Relaxed structures from a DFT study of P on N's site in YAl3N4 (Cm)

They can include metastable forms and reference structures, such as a clean host or a free molecule. Learned potentials proposed many of the starting structures, and made any amorphous part.

A periodic cell (Al27N35PY9, charge +1, atomic moments summing to 0.5 μB), relaxed in r2SCAN:
72
Lattice="0 -9.8123 0 9.1326 0 5.0285 -8.6343 -4.9061 5.0669" pbc="T T T"
N 0.078 -8.145 1.349
N 0.078 -1.668 1.348
N 0.15 -4.907 1.404
Al 1.861 -4.905 2.131
Al 1.721 -7.943 2.18
Al 1.722 -1.866 2.178
Al -1.36 -8.159 2.515
Al -1.362 -4.906 2.487
Al -1.36 -1.653 2.515
N 4.758 -4.907 3.436
N -1.223 -9.812 3.46
N 4.884 -8.116 3.544
N -1.289 -6.521 3.509
N -1.29 -3.29 3.506
N 4.886 -1.697 3.542
N -4.608 -9.811 3.945
N -4.608 -6.567 3.872
N -4.605 -3.244 3.872
N 1.209 -8.125 4.001
N 1.269 -4.905 4.002
N 1.208 -1.684 3.999
Al -5.523 -4.905 4.123
Al -5.483 -11.446 4.441
Al -5.485 -8.179 4.441
Al 0.372 -9.811 4.483
Al 0.342 -6.52 4.511
Al 6.361 -4.905 4.473
Al 0.343 -3.291 4.508
Al 6.423 -8.058 4.584
Al 6.425 -1.753 4.584
Y 3.218 -8.2 4.956
Y 3.236 -4.91 5.039
Y 3.218 -1.619 4.954
Y -8.566 -11.408 5.066
Y -2.704 -9.814 5.072
Y -8.565 -8.217 5.066
Y -8.545 -4.906 5.095
Y -2.776 -6.412 5.181
Y -2.77 -3.401 5.181
N 3.378 -9.817 6.334
N 3.401 -6.591 6.327
N -4.079 -4.902 6.279
N 3.4 -3.228 6.329
N -2.553 -11.498 6.392
N -2.553 -8.13 6.39
N 0.106 -9.812 6.511
N 6.076 -8.184 6.512
N 0.142 -6.595 6.506
P -5.776 -4.903 6.48
N 6.039 -4.905 6.472
N 0.143 -3.218 6.504
N 6.08 -1.627 6.512
N -5.809 -11.393 6.57
N -5.808 -8.229 6.569
Al -0.842 -11.433 7.14
Al 5.079 -9.813 7.106
Al -0.842 -8.191 7.139
Al 5.109 -6.575 7.083
Al 5.109 -3.236 7.084
Al -0.431 -4.907 7.189
Al 1.915 -6.625 7.417
Al 1.914 -3.189 7.418
Al -4.007 -11.448 7.536
Al 1.904 -9.814 7.46
Al -4.006 -8.178 7.536
Al -3.328 -4.905 7.96
N 1.866 -4.908 8.262
N 2.035 -11.434 8.463
N 2.035 -8.194 8.461
N -1.457 -4.906 8.885
N -1.342 -11.405 9.019
N -1.341 -8.218 9.018

A periodic cell (Al54N71PY18), relaxed in r2SCAN:
144
Lattice="-6.4205 -3.2708 -10.0826 -5.9223 -11.4476 0.0128 -11.8446 6.5415 0.0256" pbc="T T T"
Y -12.282 -1.614 -10.064
Y -18.304 -9.765 -10.036
Y -24.076 -8.202 -10.026
Y -18.418 -6.57 -9.991
Y -18.324 -3.325 -10.029
N -21.735 -4.82 -8.862
N -12.346 -13.064 -8.763
N -12.259 -9.72 -8.753
N -17.894 -8.164 -8.693
N -12.134 -6.519 -8.738
N -17.907 -4.95 -8.728
N -12.164 -3.262 -8.735
N -18.082 -1.684 -8.701
N -12.175 0.039 -8.726
N -18.186 1.547 -8.728
N -15.398 -9.836 -8.589
P -21.245 -8.155 -8.591
N -9.488 -8.17 -8.618
N -15.295 -6.556 -8.578
N -9.518 -4.904 -8.621
N -15.357 -3.276 -8.58
N -9.561 -1.633 -8.617
N -15.429 -0.071 -8.561
Al -10.528 -9.776 -8.066
Al -10.678 -12.835 -7.987
Al -16.236 -8.183 -7.965
Al -10.448 -6.542 -7.995
Al -16.201 -4.932 -8.048
Al -10.473 -3.276 -7.986
Al -16.378 -1.685 -7.963
Al -10.469 0.013 -7.973
Al -16.541 1.416 -7.91
Al -13.677 -9.812 -7.619
Al -13.577 -6.543 -7.601
Al -7.793 -4.924 -7.628
Al -13.613 -3.259 -7.606
Al -19.575 -1.655 -7.596
Al -7.833 -1.626 -7.635
Al -13.632 -0.004 -7.596
Al -19.129 -8.206 -7.363
Al -18.76 -4.916 -7.149
N -7.664 -3.275 -6.65
N -13.566 -11.431 -6.617
N -13.525 -8.173 -6.629
N -7.649 -6.57 -6.629
N -13.527 -4.9 -6.629
N -19.347 -3.254 -6.56
N -13.491 -1.635 -6.634
N -19.245 -6.564 -6.465
N -13.404 1.573 -6.535
N -11.033 -9.817 -6.152
N -16.916 -8.231 -6.062
N -11.043 -6.546 -6.126
N -17.039 -4.888 -6.121
N -11.038 -3.285 -6.119
N -16.925 -1.591 -6.075
N -5.192 -1.579 -6.126
N -10.977 -0.039 -6.094
N -17.044 1.608 -6.071
Al -11.959 -11.415 -5.582
Al -11.907 -8.192 -5.622
Al -6.052 -6.544 -5.571
Al -11.92 -4.911 -5.599
Al -6.05 -3.253 -5.635
Al -11.897 -1.643 -5.6
Al -17.801 -3.149 -5.462
Al -11.85 1.555 -5.494
Al -17.737 -6.632 -5.384
Y -9.094 -9.831 -5.066
Y -20.967 -6.534 -5.112
Y -15.06 -4.914 -5.066
Y -15.055 1.67 -5.092
Y -14.972 -8.235 -4.998
Y -9.136 -6.544 -5.007
Y -9.131 -3.277 -5.009
Y -14.981 -1.583 -5.03
Y -9.082 -0.032 -4.976
N -14.91 -3.267 -3.757
N -8.96 -11.484 -3.721
N -8.987 -8.205 -3.691
N -14.908 -6.55 -3.72
N -9.024 -4.904 -3.658
N -14.905 0.077 -3.704
N -14.912 3.301 -3.729
N -12.228 -8.204 -3.591
N -6.36 -6.53 -3.581
N -12.236 -4.91 -3.583
N -6.332 -3.266 -3.578
N -9.007 -1.667 -3.623
N -12.236 -1.616 -3.584
N -6.323 -0.003 -3.562
N -8.977 1.605 -3.627
N -18.127 -6.577 -3.486
N -18.173 -3.26 -3.549
N -12.205 1.632 -3.515
Al -13.171 -6.571 -2.994
Al -13.19 -3.243 -3.005
Al -7.289 -8.171 -2.92
Al -19.11 -4.922 -2.904
Al -7.309 -4.899 -2.946
Al -7.286 -1.649 -2.921
Al -13.212 0.023 -2.935
Al -7.261 1.62 -2.916
Al -13.225 3.258 -2.937
Al -10.457 -8.201 -2.569
Al -16.375 -6.573 -2.577
Al -4.539 -3.26 -2.615
Al -16.406 -3.246 -2.641
Al -16.416 0.031 -2.619
Al -4.521 -0.015 -2.607
Al -10.492 -4.91 -2.533
Al -10.493 -1.642 -2.522
Al -10.459 1.624 -2.528
N -16.3 -4.896 -1.714
N -16.316 -1.619 -1.713
N -10.307 -9.841 -1.599
N -10.376 -6.572 -1.564
N -4.446 -4.898 -1.625
N -4.405 -1.636 -1.612
N -10.325 3.275 -1.565
N -10.435 -3.277 -1.506
N -10.363 0.002 -1.525
N -13.749 -6.568 -1.173
N -13.797 -3.218 -1.208
N -7.833 -8.172 -1.071
N -7.9 -4.905 -1.089
N -7.857 -1.648 -1.056
N -13.791 0.005 -1.095
N -1.86 -0.013 -1.076
N -13.793 3.255 -1.089
N -7.812 1.631 -1.05
Al -14.631 -4.893 -0.884
Al -8.682 -9.821 -0.554
Al -2.837 -4.917 -0.594
Al -14.746 -1.614 -0.625
Al -2.789 -1.631 -0.577
Al -8.714 3.267 -0.565
Al -8.739 -6.561 -0.549
Al -8.769 -3.277 -0.546
Al -8.719 0.003 -0.539
Y -5.851 -8.123 0.003
Y -5.966 -4.853 -0.027
Y -5.903 -1.618 0.002
Y -11.873 3.2 -0.005

A periodic cell (Al54N71PY18, charge +2), relaxed in r2SCAN:
144
Lattice="-6.4205 -3.2708 -10.0826 -5.9223 -11.4476 0.0128 -11.8446 6.5415 0.0256" pbc="T T T"
Y -18.305 -9.71 -9.976
Y -18.301 -6.646 -9.951
Y -18.27 -3.338 -10.04
N -12.22 -13.069 -8.751
N -12.2 -9.813 -8.767
N -19.471 -8.189 -8.809
N -12.205 -6.544 -8.767
N -12.204 -3.241 -8.754
N -15.44 -9.839 -8.655
N -18.127 -4.992 -8.678
N -18.135 -1.678 -8.716
N -12.202 0.086 -8.716
N -18.154 1.592 -8.727
P -21.209 -8.185 -8.63
N -9.538 -8.155 -8.629
N -15.446 -6.531 -8.641
N -9.55 -4.909 -8.634
N -21.364 -4.82 -8.553
N -15.461 -3.302 -8.601
N -9.548 -1.633 -8.641
N -15.441 -0.091 -8.565
Al -10.503 -9.755 -8.015
Al -10.506 -6.543 -8.024
Al -16.403 -4.907 -7.957
Al -10.498 -3.275 -8.007
Al -16.432 -1.692 -7.972
Al -10.479 -0.013 -7.989
Al -10.592 -12.841 -7.906
Al -16.526 1.381 -7.885
Al -15.739 -8.188 -7.781
Al -7.786 -1.659 -7.659
Al -13.632 -9.901 -7.642
Al -13.629 -6.463 -7.639
Al -19.609 -4.905 -7.561
Al -7.793 -4.921 -7.641
Al -13.683 -3.254 -7.643
Al -19.62 -1.643 -7.604
Al -13.673 -0.007 -7.588
Al -18.934 -8.188 -7.063
N -13.865 -8.184 -6.739
N -13.564 -4.877 -6.66
N -7.654 -3.277 -6.67
N -13.579 -11.474 -6.644
N -7.694 -6.557 -6.634
N -19.489 -3.269 -6.599
N -13.524 -1.646 -6.638
N -19.376 -6.47 -6.465
N -13.456 1.543 -6.468
N -17.102 -8.188 -6.335
N -11.176 -6.58 -6.166
N -11.155 -9.781 -6.149
N -16.911 -4.843 -6.079
N -11.044 -3.301 -6.14
N -17.001 -1.623 -6.105
N -5.194 -1.585 -6.091
N -10.982 -0.067 -6.114
N -17.068 1.579 -6.066
Al -11.989 -11.434 -5.572
Al -12.031 -8.187 -5.606
Al -6.092 -6.571 -5.571
Al -11.958 -4.9 -5.631
Al -6.055 -3.274 -5.63
Al -17.874 -3.235 -5.577
Al -11.92 -1.676 -5.609
Al -17.831 -6.36 -5.466
Al -11.912 1.433 -5.468
Y -9.189 -9.823 -5.052
Y -9.234 -6.554 -5.063
Y -15.05 -1.594 -5.052
Y -14.983 -4.876 -4.99
Y -9.13 -3.292 -5.033
Y -3.235 -1.641 -5.047
Y -9.083 -0.049 -4.989
Y -15.109 1.646 -5.04
Y -15.232 -8.211 -4.941
N -8.971 -11.446 -3.686
N -9.021 -8.182 -3.713
N -14.893 -6.57 -3.697
N -9.019 -4.938 -3.694
N -14.877 -3.207 -3.692
N -14.896 0.029 -3.677
N -8.988 1.613 -3.664
N -14.891 3.264 -3.687
N -12.257 -8.209 -3.613
N -6.333 -6.558 -3.558
N -12.257 -4.91 -3.609
N -18.175 -3.251 -3.569
N -6.322 -3.287 -3.584
N -8.989 -1.686 -3.646
N -12.202 -1.612 -3.59
N -6.339 -0.006 -3.577
N -18.119 -6.553 -3.541
N -12.169 1.63 -3.529
Al -7.316 -8.175 -2.976
Al -13.16 -6.592 -2.986
Al -7.304 -4.926 -2.967
Al -13.152 -3.208 -2.981
Al -19.113 -4.881 -2.912
Al -7.277 -1.667 -2.934
Al -13.197 -0.001 -2.929
Al -7.278 1.617 -2.933
Al -13.195 3.263 -2.941
Al -10.479 -8.19 -2.575
Al -16.387 -6.552 -2.584
Al -10.502 -4.915 -2.582
Al -4.538 -3.276 -2.598
Al -16.409 -3.223 -2.64
Al -16.39 0.006 -2.576
Al -4.546 -0.009 -2.603
Al -10.477 -1.656 -2.549
Al -10.441 1.603 -2.515
N -16.264 -4.882 -1.742
N -10.351 -9.833 -1.604
N -10.424 -6.549 -1.576
N -4.427 -4.905 -1.612
N -16.261 -1.633 -1.591
N -4.4 -1.636 -1.627
N -10.341 -0.023 -1.554
N -10.329 3.279 -1.587
N -10.411 -3.302 -1.547
N -13.7 -6.598 -1.15
N -7.884 -8.181 -1.113
N -7.886 -4.92 -1.101
N -13.683 -3.203 -1.141
N -7.841 -1.656 -1.07
N -13.759 0.011 -1.07
N -1.851 0.003 -1.07
N -7.839 1.618 -1.069
N -13.769 3.267 -1.086
Al -14.59 -4.89 -0.908
Al -8.727 -9.83 -0.576
Al -8.769 -6.556 -0.618
Al -2.816 -4.905 -0.588
Al -8.752 -3.276 -0.598
Al -14.648 -1.623 -0.582
Al -2.784 -1.629 -0.588
Al -8.718 3.261 -0.572
Al -8.723 -0.02 -0.543
Y -5.95 -8.175 -0.051
Y -17.633 -4.926 0.014
Y -5.951 -4.901 -0.036
Y -5.895 -1.614 -0.018
Y -5.905 1.692 0.012
Y -11.856 3.224 0.001

A periodic cell (Al54N71PY18, charge -2), relaxed in r2SCAN:
144
Lattice="-6.4205 -3.2708 -10.0826 -5.9223 -11.4476 0.0128 -11.8446 6.5415 0.0256" pbc="T T T"
Y -18.479 -9.783 -10.033
Y -18.46 -6.552 -10.041
N -21.721 -4.844 -8.917
N -12.314 -13.109 -8.815
N -12.245 -9.733 -8.821
N -17.876 -8.155 -8.771
N -12.131 -6.523 -8.803
N -17.918 -4.911 -8.804
N -12.138 -3.245 -8.795
P -21.225 -8.246 -8.654
N -9.495 -8.173 -8.676
N -9.518 -4.903 -8.666
N -18.104 -1.646 -8.708
N -9.551 -1.621 -8.657
N -12.198 0.04 -8.709
N -18.194 1.507 -8.731
N -15.392 -9.829 -8.608
N -15.304 -6.518 -8.608
N -15.347 -3.208 -8.574
Al -10.513 -9.79 -8.128
Al -16.219 -4.876 -8.108
Al -10.635 -12.882 -8.046
Al -16.229 -8.166 -8.013
Al -10.442 -6.542 -8.049
Al -10.451 -3.268 -8.024
Al -10.478 0.019 -8.005
Al -16.417 -1.58 -7.896
Al -16.554 1.33 -7.851
Al -13.663 -9.813 -7.68
Al -13.571 -6.532 -7.657
Al -7.82 -1.632 -7.7
Al -7.795 -4.923 -7.643
Al -13.566 -3.243 -7.634
Al -19.592 -1.633 -7.611
Al -19.079 -8.194 -7.405
N -15.397 -0.07 -7.378
Al -13.541 -0.014 -7.413
Al -18.798 -4.895 -7.231
N -13.521 -11.437 -6.704
N -13.528 -8.174 -6.702
N -13.484 -4.901 -6.698
N -7.687 -3.237 -6.686
N -7.724 -6.555 -6.626
N -19.251 -6.547 -6.56
N -19.445 -3.282 -6.605
N -13.34 -1.724 -6.58
N -13.284 1.654 -6.526
N -11.041 -9.814 -6.219
N -11.057 -6.556 -6.19
N -17.085 -4.856 -6.187
N -10.96 -3.316 -6.151
N -5.152 -1.588 -6.173
N -16.88 -8.176 -6.118
N -10.948 -0.038 -6.113
N -17.139 -1.64 -6.006
N -17.19 1.664 -6.026
Al -11.931 -11.428 -5.657
Al -11.918 -8.193 -5.695
Al -11.902 -4.903 -5.654
Al -6.121 -6.531 -5.554
Al -6.077 -3.222 -5.645
Al -11.825 -1.68 -5.565
Al -17.74 -6.592 -5.473
Al -17.912 -3.182 -5.459
Al -11.789 1.588 -5.501
Y -15.093 1.63 -5.283
Y -15.071 -4.817 -5.194
Y -15.075 -1.511 -5.245
Y -9.145 -9.82 -5.077
Y -20.923 -6.549 -5.136
Y -9.031 -0.075 -5.065
Y -14.955 -8.206 -5.045
Y -9.196 -6.54 -5.011
Y -9.096 -3.295 -5.002
N -14.92 -6.449 -3.873
N -14.946 -3.193 -3.853
N -14.936 0.071 -3.806
N -8.975 1.565 -3.752
N -14.916 3.247 -3.806
N -8.996 -11.481 -3.748
N -12.253 -8.187 -3.68
N -9.036 -8.197 -3.694
N -12.228 -4.87 -3.661
N -18.196 -6.534 -3.604
N -6.409 -6.519 -3.561
N -9.055 -4.92 -3.64
N -18.244 -3.263 -3.553
N -6.376 -3.246 -3.578
N -9.025 -1.662 -3.642
N -12.208 -1.613 -3.59
N -6.32 -0.014 -3.639
N -12.218 1.598 -3.584
Al -13.185 -6.508 -3.124
Al -13.236 -3.203 -3.087
Al -13.247 0.014 -3.023
Al -7.263 1.603 -3.017
Al -13.218 3.237 -3.002
Al -7.335 -8.16 -2.931
Al -19.147 -4.911 -2.931
Al -7.339 -4.899 -2.943
Al -7.308 -1.635 -2.937
Al -16.422 -6.513 -2.754
Al -4.532 -3.272 -2.682
Al -16.428 -3.213 -2.72
Al -16.418 0.04 -2.683
Al -10.485 1.601 -2.674
Al -10.506 -8.188 -2.578
Al -4.544 -0.023 -2.637
Al -10.532 -4.898 -2.531
Al -10.507 -1.626 -2.54
N -10.4 3.297 -1.925
N -16.344 -4.875 -1.803
N -16.343 -1.602 -1.756
N -4.432 -4.893 -1.676
N -4.391 -1.653 -1.658
N -10.354 -9.844 -1.614
N -10.377 0.035 -1.567
N -10.459 -6.569 -1.539
N -10.446 -3.258 -1.517
N -13.779 -6.517 -1.365
N -13.831 -3.215 -1.281
N -13.804 0.003 -1.166
N -7.815 1.63 -1.202
N -7.875 -8.166 -1.081
N -7.928 -4.897 -1.085
N -7.871 -1.615 -1.07
N -1.869 -0.011 -1.098
N -13.73 3.254 -1.134
Al -14.664 -4.897 -0.99
Al -8.835 3.301 -0.82
Al -14.763 -1.609 -0.692
Al -8.716 -9.827 -0.575
Al -8.783 -3.252 -0.559
Al -2.765 -1.655 -0.613
Al -8.738 0.069 -0.583
Al -14.661 1.645 -0.625
Al -8.794 -6.554 -0.549
Y -5.957 -4.859 -0.087
Y -11.699 3.207 -0.08
Y -5.867 -8.154 -0.041
Y -5.894 -1.607 -0.047
Y -11.918 0.004 0.005
Y -5.945 1.695 -0.011
Y -11.713 6.459 0.011

A periodic cell (Al54N71PY18, charge -1, atomic moments summing to 0.4 μB), relaxed in r2SCAN:
144
Lattice="-6.4205 -3.2708 -10.0826 -5.9223 -11.4476 0.0128 -11.8446 6.5415 0.0256" pbc="T T T"
Y -18.424 -9.776 -10.034
Y -18.448 -6.556 -10.029
N -21.714 -4.844 -8.899
N -12.315 -13.104 -8.799
N -12.24 -9.734 -8.804
N -17.88 -8.157 -8.75
N -12.128 -6.524 -8.788
N -17.916 -4.921 -8.785
N -12.144 -3.251 -8.78
N -9.485 -8.174 -8.662
N -9.511 -4.905 -8.653
N -18.089 -1.649 -8.711
N -12.2 0.041 -8.712
N -18.178 1.511 -8.725
N -15.393 -9.832 -8.603
P -21.232 -8.242 -8.647
N -15.301 -6.529 -8.599
N -15.358 -3.225 -8.569
N -9.553 -1.624 -8.645
Al -10.508 -9.79 -8.112
Al -16.216 -4.896 -8.094
Al -10.638 -12.877 -8.031
Al -16.229 -8.172 -8.003
Al -10.44 -6.544 -8.037
Al -10.453 -3.271 -8.013
Al -10.477 0.017 -7.995
Al -16.442 -1.649 -7.849
Al -16.575 1.373 -7.799
Al -13.662 -9.817 -7.668
Al -7.82 -1.634 -7.683
Al -13.569 -6.536 -7.646
Al -7.792 -4.927 -7.638
Al -13.576 -3.245 -7.625
Al -19.584 -1.637 -7.607
N -15.431 -0.09 -7.645
Al -13.577 -0.016 -7.452
Al -19.095 -8.204 -7.396
Al -18.796 -4.902 -7.214
N -13.525 -11.439 -6.684
N -13.523 -8.177 -6.689
N -13.493 -4.902 -6.684
N -7.673 -3.251 -6.674
N -7.696 -6.56 -6.621
N -19.422 -3.275 -6.595
N -13.367 -1.705 -6.585
N -19.255 -6.556 -6.542
N -13.315 1.63 -6.522
N -11.034 -9.817 -6.204
N -11.051 -6.554 -6.177
N -17.078 -4.867 -6.17
N -5.153 -1.59 -6.158
N -16.889 -8.191 -6.106
N -10.973 -3.309 -6.144
N -10.95 -0.037 -6.107
N -17.099 -1.641 -5.991
N -17.152 1.656 -5.995
Al -11.911 -8.194 -5.684
Al -11.93 -11.426 -5.643
Al -11.902 -4.903 -5.647
Al -6.07 -3.225 -5.625
Al -11.836 -1.671 -5.571
Al -17.743 -6.603 -5.46
Al -6.109 -6.537 -5.533
Al -11.802 1.578 -5.504
Al -17.895 -3.186 -5.444
Y -15.067 -4.833 -5.168
Y -15.049 -1.521 -5.195
Y -15.07 1.65 -5.21
Y -9.133 -9.816 -5.072
Y -20.929 -6.542 -5.123
Y -14.956 -8.21 -5.044
Y -9.181 -6.541 -5.01
Y -9.101 -3.286 -5.003
Y -9.036 -0.061 -5.046
N -14.913 -6.47 -3.843
N -14.934 -3.197 -3.837
N -14.924 0.071 -3.776
N -14.911 3.262 -3.775
N -8.984 -11.477 -3.739
N -12.241 -8.19 -3.664
N -9.018 -8.195 -3.691
N -8.968 1.582 -3.721
N -18.183 -6.542 -3.582
N -6.395 -6.52 -3.552
N -12.223 -4.872 -3.65
N -9.042 -4.913 -3.645
N -6.364 -3.246 -3.567
N -9.017 -1.658 -3.636
N -12.207 -1.61 -3.585
N -6.313 -0.013 -3.618
N -12.216 1.607 -3.571
N -18.227 -3.265 -3.542
Al -13.162 -6.51 -3.121
Al -13.22 -3.208 -3.071
Al -13.234 0.012 -2.998
Al -7.245 1.602 -3.01
Al -13.214 3.244 -2.983
Al -7.322 -8.161 -2.921
Al -19.138 -4.909 -2.919
Al -7.331 -4.896 -2.937
Al -7.302 -1.636 -2.93
Al -16.422 -6.511 -2.735
Al -4.534 -3.267 -2.658
Al -16.42 -3.215 -2.702
Al -16.413 0.038 -2.659
Al -10.487 1.597 -2.658
Al -10.485 -8.189 -2.571
Al -4.531 -0.021 -2.625
Al -10.513 -4.895 -2.53
Al -10.5 -1.628 -2.536
N -10.388 3.296 -1.868
N -16.33 -4.88 -1.788
N -4.424 -4.892 -1.659
N -16.331 -1.607 -1.74
N -10.341 -9.842 -1.607
N -4.384 -1.65 -1.641
N -10.371 0.036 -1.556
N -10.433 -6.565 -1.544
N -10.439 -3.258 -1.512
N -13.753 -6.524 -1.346
N -13.82 -3.221 -1.267
N -7.812 1.643 -1.173
N -7.863 -8.166 -1.074
N -7.919 -4.895 -1.081
N -7.866 -1.613 -1.063
N -13.797 0 -1.147
N -1.861 -0.012 -1.087
N -13.722 3.254 -1.111
Al -14.655 -4.896 -0.972
Al -8.755 3.304 -0.954
Al -14.755 -1.614 -0.671
Al -8.704 -9.824 -0.564
Al -8.776 -3.255 -0.551
Al -2.764 -1.648 -0.596
Al -8.734 0.052 -0.571
Al -14.657 1.638 -0.604
Al -8.776 -6.554 -0.545
Y -5.954 -4.861 -0.072
Y -11.728 3.21 -0.07
Y -5.861 -8.151 -0.027
Y -17.633 -4.975 0.034
Y -5.891 -1.612 -0.034
Y -11.915 -0.014 0.02
Y -5.917 1.684 0.001

A periodic cell (Al54N71PY18, charge +1, atomic moments summing to 0.6 μB), relaxed in r2SCAN:
144
Lattice="-6.4205 -3.2708 -10.0826 -5.9223 -11.4476 0.0128 -11.8446 6.5415 0.0256" pbc="T T T"
Y -12.332 -4.9 -10.065
Y -12.338 -1.624 -10.065
Y -18.344 -9.799 -10.049
Y -24.102 -8.181 -10.03
Y -18.329 -6.563 -10.034
Y -18.27 -3.297 -10.045
N -12.235 -13.039 -8.725
N -12.175 -9.803 -8.721
N -17.948 -8.188 -8.732
N -12.176 -6.544 -8.727
N -18.097 -4.932 -8.693
N -12.188 -3.259 -8.727
N -18.12 -1.653 -8.706
N -12.179 0.021 -8.717
N -18.17 1.583 -8.711
N -15.384 -9.835 -8.591
P -21.339 -8.183 -8.602
N -9.512 -8.152 -8.613
N -15.386 -6.533 -8.585
N -9.535 -4.902 -8.613
N -21.361 -4.824 -8.555
N -15.441 -3.296 -8.589
N -9.532 -1.634 -8.606
N -15.446 -0.088 -8.561
Al -10.476 -9.752 -7.977
Al -16.25 -8.185 -8.04
Al -10.481 -6.537 -7.985
Al -16.386 -4.923 -7.959
Al -10.488 -3.268 -7.981
Al -16.417 -1.698 -7.964
Al -10.469 0.004 -7.975
Al -10.615 -12.811 -7.877
Al -16.551 1.358 -7.865
Al -13.644 -9.823 -7.601
Al -13.639 -6.532 -7.604
Al -19.575 -4.895 -7.578
Al -7.799 -4.913 -7.616
Al -13.666 -3.272 -7.616
Al -19.603 -1.637 -7.59
Al -7.789 -1.63 -7.618
Al -13.647 -0.02 -7.594
Al -18.847 -8.187 -7.17
N -13.545 -11.444 -6.614
N -13.573 -8.177 -6.619
N -7.661 -6.551 -6.622
N -13.528 -4.899 -6.642
N -19.468 -3.27 -6.601
N -7.633 -3.269 -6.647
N -13.522 -1.648 -6.621
N -19.364 -6.495 -6.54
N -13.44 1.571 -6.544
N -11.056 -9.797 -6.104
N -17.108 -8.186 -6.134
N -11.07 -6.547 -6.122
N -16.922 -4.872 -6.073
N -11.033 -3.281 -6.114
N -16.991 -1.633 -6.092
N -5.172 -1.582 -6.06
N -10.992 -0.039 -6.091
N -17.042 1.577 -6.04
Al -11.951 -8.177 -5.591
Al -6.071 -6.575 -5.551
Al -11.927 -4.905 -5.614
Al -17.859 -3.258 -5.575
Al -6.037 -3.269 -5.601
Al -11.915 -1.656 -5.594
Al -11.96 -11.411 -5.541
Al -17.816 -6.431 -5.463
Al -11.897 1.508 -5.464
Y -15.125 -8.202 -5.066
Y -15.06 1.647 -5.055
Y -9.122 -9.819 -5.012
Y -20.959 -6.543 -5.022
Y -9.163 -6.547 -5.016
Y -14.987 -4.886 -5.012
Y -9.119 -3.281 -5.013
Y -15.046 -1.604 -5.039
Y -9.079 -0.026 -4.99
N -8.981 -11.469 -3.667
N -9.009 -8.179 -3.672
N -14.928 -6.582 -3.724
N -9.013 -4.915 -3.659
N -14.912 -3.23 -3.693
N -14.916 0.032 -3.677
N -9.001 1.653 -3.685
N -14.916 3.265 -3.691
N -12.231 -8.195 -3.57
N -12.261 -4.908 -3.585
N -18.193 -3.258 -3.56
N -6.327 -3.277 -3.563
N -8.988 -1.661 -3.647
N -12.227 -1.616 -3.573
N -6.345 -6.552 -3.546
N -18.167 -6.547 -3.526
N -6.341 0.009 -3.549
N -12.222 1.622 -3.514
Al -13.196 -6.588 -2.999
Al -13.184 -3.227 -2.986
Al -7.311 -8.175 -2.936
Al -19.123 -4.9 -2.89
Al -7.304 -4.911 -2.929
Al -7.282 -1.649 -2.918
Al -13.217 0.001 -2.921
Al -7.293 1.645 -2.935
Al -13.221 3.261 -2.93
Al -10.479 -8.189 -2.555
Al -16.409 -6.571 -2.602
Al -10.496 -4.909 -2.552
Al -4.548 -3.273 -2.587
Al -16.433 -3.234 -2.626
Al -10.475 -1.639 -2.552
Al -16.405 0.014 -2.569
Al -4.553 -0.007 -2.581
Al -10.459 1.624 -2.546
N -16.326 -4.899 -1.711
N -10.341 -9.83 -1.577
N -10.395 -6.552 -1.557
N -4.441 -4.905 -1.596
N -10.389 -3.27 -1.551
N -16.289 -1.632 -1.589
N -4.42 -1.638 -1.6
N -10.344 -0.003 -1.566
N -10.363 3.274 -1.583
N -13.786 -6.573 -1.173
N -13.767 -3.235 -1.158
N -7.874 -8.176 -1.076
N -7.878 -4.912 -1.066
N -7.846 -1.643 -1.058
N -13.776 0 -1.06
N -1.879 0.001 -1.052
N -7.854 1.637 -1.069
N -13.794 3.266 -1.077
Al -14.644 -4.899 -0.9
Al -8.762 -6.549 -0.559
Al -2.83 -4.908 -0.571
Al -8.75 -3.268 -0.553
Al -14.675 -1.627 -0.578
Al -2.806 -1.63 -0.567
Al -8.752 3.261 -0.579
Al -8.729 -9.819 -0.543
Al -8.73 -0.009 -0.543
Y -5.95 -8.145 -0.013
Y -5.943 -4.898 0.01
Y -11.881 3.232 0.002
